Relaxed crystal structures

BaMg2WN4 (P3121), relaxed in r2SCAN:
{"group": "P3_121", "cell": {"a": 5.521, "c": 13.708}, "sites": [["Ba", "3a", 0.4162, 0, "1/3"], ["W", "3b", 0.2771, 0, "5/6"], ["Mg", "6c", 0.9305, 0.3458, 0.9124], ["N", "6c", 0.2399, 0.3196, 0.8306], ["N", "6c", 0.4969, 1.0424, 0.9431]]}

LaMg2TaN4 (P3121), relaxed in r2SCAN:
{"group": "P3_121", "cell": {"a": 5.504, "c": 13.418}, "sites": [["La", "3a", 0.4468, 0, "1/3"], ["Ta", "3b", 0.2483, 0, "5/6"], ["Mg", "6c", 0.9098, 0.3359, 0.9118], ["N", "6c", 0.2097, 0.3316, 0.8227], ["N", "6c", 0.4865, 0.0711, 0.949]]}

LaMg2TaN4 (P3121), relaxed in PBEsol:
{"group": "P3_121", "cell": {"a": 5.486, "c": 13.372}, "sites": [["La", "3a", 0.4486, 0, "1/3"], ["Ta", "3b", 0.2449, 0, "5/6"], ["Mg", "6c", 0.907, 0.3325, 0.9115], ["N", "6c", 0.2064, 0.3319, 0.8209], ["N", "6c", 0.4835, 0.0735, 0.9495]]}

Mg2ThSiN4 (P3121), relaxed in r2SCAN:
{"group": "P3_121", "cell": {"a": 5.305, "c": 12.725}, "sites": [["Th", "3a", 0.4733, 0, "1/3"], ["Si", "3b", 0.2306, 0, "5/6"], ["Mg", "6c", 0.8893, 0.3072, 0.9108], ["N", "6c", 0.1974, 0.3124, 0.8166], ["N", "6c", 0.4519, 0.0618, 0.9436]]}

LaMg2NbN4 (P3121), relaxed in r2SCAN:
{"group": "P3_121", "cell": {"a": 5.509, "c": 13.404}, "sites": [["La", "3a", 0.4485, 0, "1/3"], ["Nb", "3b", 0.2488, 0, "5/6"], ["Mg", "6c", 0.9099, 0.3361, 0.9117], ["N", "6c", 0.2109, 0.3324, 0.8234], ["N", "6c", 0.4875, 0.0726, 0.9492]]}

LaMg2VN4 (P3121), relaxed in r2SCAN:
{"group": "P3_121", "cell": {"a": 5.361, "c": 13.095}, "sites": [["La", "3a", 0.456, 0, "1/3"], ["V", "3b", 0.2555, 0, "5/6"], ["Mg", "6c", 0.9069, 0.3236, 0.9104], ["N", "6c", 0.2256, 0.3222, 0.8272], ["N", "6c", 0.475, 0.0494, 0.9443]]}

LaMg2NbN4 (Pmn21), relaxed in r2SCAN:
{"group": "Pmn2_1", "cell": {"a": 7.398, "b": 5.94, "c": 5.466}, "sites": [["La", "2a", 0, 0.1774, 0], ["Mg", "4b", 0.2493, 0.3318, 0.4845], ["Nb", "2a", 0, 0.8057, 0.4796], ["N", "2a", 0, 0.1351, 0.532], ["N", "2a", 0, 0.786, 0.1246], ["N", "4b", 0.2162, 0.6609, 0.6054]]}

LaMg2NbN4 (Pnma), relaxed in r2SCAN:
{"group": "Pnma", "cell": {"a": 11.725, "b": 7.531, "c": 5.416}, "sites": [["La", "4c", 0.4012, 0.25, 0.7346], ["Nb", "4c", 0.0987, 0.25, 0.2142], ["Mg", "8d", 0.1619, 0.0003, 0.7153], ["N", "8d", 0.1716, 0.0359, 0.336], ["N", "4c", 0.1058, 0.25, 0.8548], ["N", "4c", 0.9313, 0.25, 0.2552]]}
